Relaxed point defects in SnGeTe3 (P21/c)

Each is one defect in a periodic cell, named by the atoms that it adds and removes. Nearby atoms may have rearranged, and its site needn't be the most stable one. Unless it was free, the lattice is the bulk crystal's, which may come from another functional.

One interstitial Sn atom (Ge12Sn13Te36, charge +3, atomic moments summing to 0.7 μB), relaxed in r2SCAN+rVV10:
61
Lattice="0 11.0538 0 -9.9369 0 7.744 13.7763 0 7.5442" pbc="T T T"
Te -0.531 3.602 1.141
Sn 2.122 6.743 2.12
Te -0.502 9.01 2.634
Te -3.067 5.432 2.93
Te 4.661 5.234 2.966
Te 3.395 9.058 3.478
Ge 0.301 3.341 3.634
Te -4.569 9.154 3.579
Ge -2.425 7.77 3.932
Ge 5.431 7.553 3.967
Te 2.392 1.932 4.209
Te 0.834 5.674 4.679
Te -1.607 2.149 5.015
Te 6.398 2.123 5.01
Sn -4.285 4.349 5.409
Sn 3.31 4.362 5.721
Sn 9.204 9.937 5.79
Sn 1.439 9.972 5.847
Sn -6.575 10.252 5.848
Te 6.466 7.49 6.402
Te -1.522 7.716 6.434
Te 11.837 0.101 6.665
Te 3.979 0.101 6.86
Te -4.049 0.315 6.971
Te 2.364 7.501 7.305
Te 10.159 7.574 7.316
Ge -0.559 2.204 7.44
Te -5.774 7.746 7.356
Ge 7.295 2.277 7.479
Ge -8.581 2.309 7.597
Ge 4.57 8.766 7.739
Ge 12.382 8.827 7.685
Ge -3.51 8.983 7.711
Te 9.514 3.543 7.855
Te -6.299 3.441 8.006
Te 1.568 3.503 8.088
Sn -3.478 5.797 8.243
Te -0.065 10.906 8.404
Te 7.887 10.96 8.37
Te -8.056 10.973 8.479
Te 5.388 3.532 8.776
Te -2.535 3.056 9.04
Sn 10.521 1.119 9.203
Sn 2.521 0.929 9.451
Sn -5.553 1.038 9.62
Sn 0.538 6.5 9.67
Sn 8.024 6.813 9.771
Te -2.511 8.347 10.106
Te 5.416 9.022 10.248
Te 3.092 5.414 10.703
Te 1.304 9.032 11.108
Ge 6.237 3.371 11.274
Ge -1.578 3.352 11.53
Te 8.426 2.008 11.604
Ge 3.513 7.82 11.625
Te 0.62 2.054 11.825
Te -0.935 5.739 12.335
Te 6.857 5.674 12.358
Te 4.386 2.076 12.63
Sn 1.667 4.438 13.231
Te 4.342 7.57 14.119

Te in place of one Ge atom (Ge11Sn12Te37, charge +2), loosely relaxed in r2SCAN+rVV10:
60
Lattice="0 11.0538 0 -9.9369 0 7.744 13.7763 0 7.5442" pbc="T T T"
Te -0.649 3.537 0.902
Sn 2.364 6.819 2.204
Te -0.416 8.949 2.598
Te 4.969 5.425 2.938
Te -2.901 5.337 3.073
Te -4.513 9.035 3.539
Te 3.435 9.196 3.563
Te 0.107 3.512 3.704
Ge 5.56 7.777 3.905
Ge -2.333 7.73 3.952
Te 2.468 2.037 4.156
Te 6.359 2.005 4.945
Te 1.348 6.007 5.038
Te -1.857 1.651 5.291
Sn 3.848 4.311 5.519
Sn -4.416 4.359 5.645
Sn 9.301 9.903 5.808
Sn -6.633 9.958 5.867
Sn 1.196 10.061 5.938
Te 6.4 7.505 6.392
Te -1.491 7.582 6.464
Te 11.828 0.125 6.742
Te 3.875 0.168 6.827
Te -3.922 0.184 6.938
Te 10.306 7.49 7.258
Te -5.644 7.629 7.445
Te 2.138 7.619 7.367
Ge 7.223 2.217 7.454
Ge -8.576 2.261 7.504
Ge -0.733 2.189 7.642
Ge 4.502 8.81 7.617
Ge 12.472 8.825 7.644
Ge -3.371 8.821 7.816
Te 1.502 3.474 7.88
Te 9.401 3.522 7.894
Te -6.458 3.626 8.027
Te 7.837 10.903 8.351
Te -7.938 10.976 8.459
Te -0.039 10.917 8.573
Te 5.296 3.471 8.763
Te -2.592 3.534 8.909
Sn 10.392 1.098 9.303
Sn 2.555 1.179 9.414
Sn -5.475 1.273 9.532
Sn 8.254 6.613 9.667
Sn 0.166 6.53 9.848
Te 5.394 8.83 10.113
Te -2.448 8.933 10.294
Te 2.841 5.278 10.634
Te 1.335 8.967 11.099
Ge 6.22 3.319 11.242
Ge -1.685 3.287 11.38
Ge 3.502 7.644 11.527
Te 8.377 1.995 11.707
Te 0.495 1.963 11.798
Te 6.832 5.664 12.229
Te -1.087 5.619 12.413
Te 4.339 2.046 12.571
Sn 1.532 4.321 13.239
Te 4.467 7.638 14.017

Te in place of one Sn atom (Ge12Sn11Te37, charge +2), loosely relaxed in r2SCAN+rVV10:
60
Lattice="0 11.0538 0 -9.9369 0 7.744 13.7763 0 7.5442" pbc="T T T"
Te 1.961 0.096 1.124
Te -0.56 3.68 1.076
Sn 2.284 6.712 2.078
Te -0.552 8.901 2.69
Te -3.017 5.404 3.006
Te 4.875 5.357 3.003
Ge 0.306 3.262 3.513
Te 2.492 1.784 3.568
Te 3.313 9.034 3.563
Ge 5.502 7.745 3.993
Ge -2.475 7.726 4.061
Te 1.079 5.503 4.717
Te -1.486 2.005 4.972
Te 6.312 2.142 4.989
Te 3.537 4.189 5.357
Sn -4.384 4.404 5.565
Sn 9.28 10.004 5.812
Sn 1.264 9.915 5.928
Sn -6.435 9.906 5.99
Te -1.492 7.523 6.517
Te 6.391 7.569 6.457
Te -3.844 0.063 6.831
Te 3.873 0.134 6.832
Te 11.84 0.138 6.81
Te 10.159 7.571 7.279
Te 2.245 7.535 7.363
Ge -0.584 2.227 7.458
Ge 7.212 2.269 7.5
Te -5.565 7.495 7.483
Ge -8.576 2.343 7.617
Ge 4.457 8.814 7.735
Ge 12.376 8.809 7.712
Te 1.677 3.439 7.877
Te -6.325 3.6 7.913
Te 9.407 3.552 7.907
Ge -3.365 8.77 7.893
Te 7.813 10.948 8.366
Te -0.086 10.943 8.49
Te -2.492 3.527 8.806
Te 5.297 3.474 8.84
Sn 10.351 1.14 9.346
Sn -4.983 1.364 9.275
Sn 2.558 1.022 9.413
Sn 8.128 6.609 9.671
Sn 0.322 6.646 9.8
Te 5.366 8.955 10.226
Te -2.531 8.971 10.373
Te 2.909 5.381 10.688
Te 9.114 9.052 11.122
Te 1.318 9.059 11.185
Ge 6.199 3.279 11.328
Ge -1.681 3.352 11.366
Ge 3.491 7.742 11.635
Te 8.388 1.969 11.737
Te 0.488 2.029 11.775
Te 6.784 5.655 12.259
Te -1.098 5.69 12.37
Te 4.342 1.996 12.693
Sn 1.479 4.407 13.236
Te 4.388 7.615 14.139

Ge in place of one Te atom (Ge13Sn12Te35, charge -2), loosely relaxed in r2SCAN+rVV10:
60
Lattice="0 11.0538 0 -9.9369 0 7.744 13.7763 0 7.5442" pbc="T T T"
Te -0.603 3.452 1.187
Sn 2.168 6.752 2.167
Te -0.4 8.877 2.514
Te -3.064 5.289 2.933
Te 4.791 5.363 3.115
Te 3.431 9.131 3.455
Te -4.345 9.033 3.664
Ge 0.226 3.568 3.794
Ge -2.2 7.551 3.885
Ge 5.557 7.716 3.923
Te 2.375 2.132 4.155
Ge 1.02 5.807 4.554
Te 6.358 1.98 4.97
Te -1.655 2.163 5.067
Sn -4.351 4.366 5.637
Sn 3.232 4.537 5.71
Sn 9.197 9.943 5.835
Sn 1.435 9.96 5.784
Sn -6.407 9.846 6.016
Te -0.879 6.968 6.077
Te 6.428 7.626 6.452
Te 11.824 0.11 6.758
Te 3.93 0.174 6.845
Te -4.002 0.143 7.075
Te 10.186 7.527 7.268
Te 2.322 7.604 7.354
Ge 7.222 2.2 7.46
Te -5.462 7.51 7.503
Ge -0.793 2.235 7.555
Ge -8.592 2.279 7.607
Ge -3.066 8.676 7.585
Ge 12.412 8.778 7.611
Te 9.421 3.503 7.82
Ge 4.527 8.869 7.79
Te 1.376 3.557 8.018
Te -6.421 3.595 8.056
Te -0.104 10.907 8.38
Te 7.859 10.917 8.448
Te -7.99 10.951 8.467
Te 5.32 3.516 8.757
Te -2.678 3.491 8.934
Sn 10.45 1.168 9.33
Sn 2.417 1.117 9.384
Sn -5.465 1.156 9.51
Sn 0.152 6.731 9.797
Sn 8.189 6.76 9.752
Te -2.494 8.865 10.274
Te 5.404 9.007 10.289
Te 2.857 5.412 10.584
Te 1.312 9.06 11.207
Ge 6.224 3.379 11.258
Ge -1.715 3.269 11.386
Ge 3.496 7.729 11.605
Te 8.357 1.999 11.731
Te 0.487 1.979 11.783
Te -1.115 5.624 12.346
Te 6.856 5.701 12.304
Te 4.324 2.153 12.639
Sn 1.543 4.381 13.173
Te 4.394 7.507 14.092

Ge in place of one Te atom (Ge13Sn12Te35, charge -1, atomic moments summing to 0.6 μB), loosely relaxed in r2SCAN+rVV10:
60
Lattice="0 11.0538 0 -9.9369 0 7.744 13.7763 0 7.5442" pbc="T T T"
Te -0.621 3.45 1.184
Sn 2.404 6.719 2.173
Te -0.407 8.869 2.502
Te -3.085 5.269 2.91
Te 4.914 5.368 3.134
Te 3.459 9.125 3.501
Te -4.374 8.988 3.723
Ge 0.196 3.561 3.756
Ge -2.216 7.534 3.842
Ge 5.607 7.744 3.965
Te 2.389 2.186 4.136
Ge 1.032 5.78 4.581
Te 6.365 1.977 4.96
Te -1.659 2.149 5.053
Sn -4.369 4.338 5.607
Sn 3.342 4.527 5.685
Sn 1.409 9.96 5.806
Sn 9.187 9.953 5.832
Sn -6.463 9.875 6.042
Te -0.901 7.017 6.053
Te 6.434 7.599 6.489
Te 11.8 0.129 6.755
Te 3.933 0.171 6.835
Te -4.003 0.108 7.084
Te 10.165 7.551 7.282
Te 2.314 7.613 7.363
Ge -0.778 2.243 7.53
Ge 7.213 2.201 7.457
Te -5.546 7.472 7.516
Ge -8.599 2.276 7.611
Ge 12.395 8.798 7.606
Ge -3.142 8.654 7.664
Te 9.416 3.489 7.824
Ge 4.528 8.871 7.788
Te -6.429 3.601 8.043
Te 1.384 3.59 7.973
Te -0.106 10.92 8.375
Te 7.85 10.919 8.433
Te -7.982 10.958 8.499
Te 5.308 3.498 8.763
Te -2.656 3.502 8.9
Sn 10.443 1.151 9.326
Sn 2.424 1.149 9.364
Sn -5.449 1.194 9.522
Sn 0.172 6.733 9.798
Sn 8.159 6.751 9.753
Te -2.46 8.894 10.305
Te 5.399 9.017 10.288
Te 2.856 5.412 10.585
Te 1.312 9.069 11.212
Ge 6.209 3.34 11.26
Ge -1.72 3.289 11.37
Ge 3.49 7.736 11.589
Te 8.342 1.966 11.737
Te 0.478 1.995 11.759
Te -1.113 5.635 12.349
Te 6.819 5.666 12.282
Te 4.304 2.136 12.648
Sn 1.533 4.382 13.168
Te 4.367 7.537 14.074

Ge in place of one Sn atom (Ge13Sn11Te36, charge +1, atomic moments summing to 0.6 μB), relaxed in r2SCAN+rVV10:
60
Lattice="0 11.0538 0 -9.9369 0 7.744 13.7763 0 7.5442" pbc="T T T"
Te -0.501 3.508 1.216
Sn 2.282 6.639 2.136
Te -0.469 8.886 2.636
Te -2.967 5.346 3.048
Te 4.909 5.344 2.976
Te -4.557 9.024 3.558
Te 3.3 9.012 3.561
Ge 0.399 3.338 3.709
Ge -2.385 7.703 4.009
Ge 5.482 7.702 3.963
Te 2.646 2.083 4.059
Te -5.413 1.963 4.234
Te 1.105 5.631 4.76
Te -1.458 2.036 5.048
Te 6.356 2.079 4.992
Ge 3.623 4.336 5.291
Sn -4.411 4.404 5.623
Sn 9.261 9.958 5.862
Sn -6.566 9.881 5.98
Sn 1.229 9.899 5.996
Te -1.472 7.548 6.503
Te 6.375 7.53 6.451
Te 3.892 0.113 6.819
Te 11.816 0.117 6.837
Te -3.962 0.066 6.857
Te 10.201 7.507 7.265
Te -5.611 7.485 7.442
Te 2.259 7.543 7.422
Ge -0.599 2.227 7.544
Ge 7.235 2.237 7.491
Ge -8.557 2.216 7.637
Ge 12.405 8.778 7.691
Te 1.667 3.444 7.814
Ge -3.406 8.763 7.828
Ge 4.485 8.814 7.761
Te 9.445 3.493 7.912
Te -6.345 3.493 8.028
Te 7.805 10.915 8.406
Te -7.944 10.902 8.549
Te -0.071 10.93 8.529
Te 5.315 3.473 8.815
Te -2.514 3.482 8.86
Sn -5.316 1.059 9.392
Sn 2.574 1.115 9.357
Sn 10.349 1.076 9.394
Sn 8.252 6.602 9.666
Sn 0.187 6.652 9.842
Te -2.556 8.934 10.331
Te 5.342 8.975 10.262
Te 2.829 5.348 10.622
Te 1.283 9.029 11.211
Ge 6.199 3.3 11.312
Ge -1.668 3.288 11.37
Ge 3.464 7.692 11.599
Te 0.528 2.01 11.788
Te 6.809 5.661 12.253
Te -1.127 5.635 12.385
Te 4.31 2.077 12.693
Sn 1.503 4.405 13.226
Te 4.371 7.531 14.092

Sn in place of one Te atom (Ge12Sn13Te35, charge -2), loosely relaxed in r2SCAN+rVV10:
60
Lattice="0 11.0538 0 -9.9369 0 7.744 13.7763 0 7.5442" pbc="T T T"
Te -0.402 3.356 1.04
Sn 2.533 6.504 2.007
Te -0.461 9.025 2.632
Te -2.907 5.432 2.889
Te 5.071 5.416 3.111
Ge 0.344 3.204 3.539
Te 3.263 8.946 3.511
Te -4.519 9.067 3.601
Ge -2.337 7.74 3.989
Te 2.537 1.974 4.138
Ge 5.518 7.786 4.055
Te 0.857 5.594 4.497
Te -1.57 2.005 4.88
Te 6.367 2.116 4.946
Sn -4.261 4.306 5.448
Sn 3.319 4.408 5.662
Sn 9.201 9.895 5.82
Sn 1.295 9.949 5.931
Sn -6.569 9.907 6.049
Te -1.427 7.473 6.496
Te 6.394 7.589 6.547
Te 11.727 0.135 6.735
Te 3.874 0.08 6.853
Te -3.955 0.052 7.036
Te 10.213 7.524 7.279
Ge 7.236 2.267 7.426
Ge -8.16 2.471 7.383
Te -5.531 7.446 7.396
Te 2.257 7.516 7.376
Ge -1.001 2.304 7.5
Ge 12.381 8.861 7.709
Ge 4.447 8.804 7.835
Te 9.462 3.507 7.882
Te 1.299 3.557 7.912
Ge -3.331 8.724 7.85
Te -5.391 3.313 8.289
Te 7.77 10.94 8.366
Te -7.994 11.033 8.438
Te -0.171 10.983 8.399
Te 5.319 3.527 8.73
Sn -2.663 4.234 8.669
Sn 10.357 1.082 9.331
Sn 2.339 1.221 9.423
Sn -5.409 0.694 9.692
Sn 8.221 6.663 9.749
Sn 0.233 6.706 9.849
Te 5.344 8.992 10.319
Te -2.533 9.007 10.384
Te 2.861 5.426 10.641
Ge 6.127 3.263 11.248
Ge -1.791 3.405 11.193
Te 1.309 9.132 11.175
Te 8.316 1.938 11.702
Ge 3.448 7.766 11.656
Te 0.391 2.044 11.763
Te 6.804 5.561 12.328
Te -1.104 5.668 12.405
Te 4.246 2.012 12.576
Sn 1.508 4.365 13.203
Te 4.381 7.631 14.134
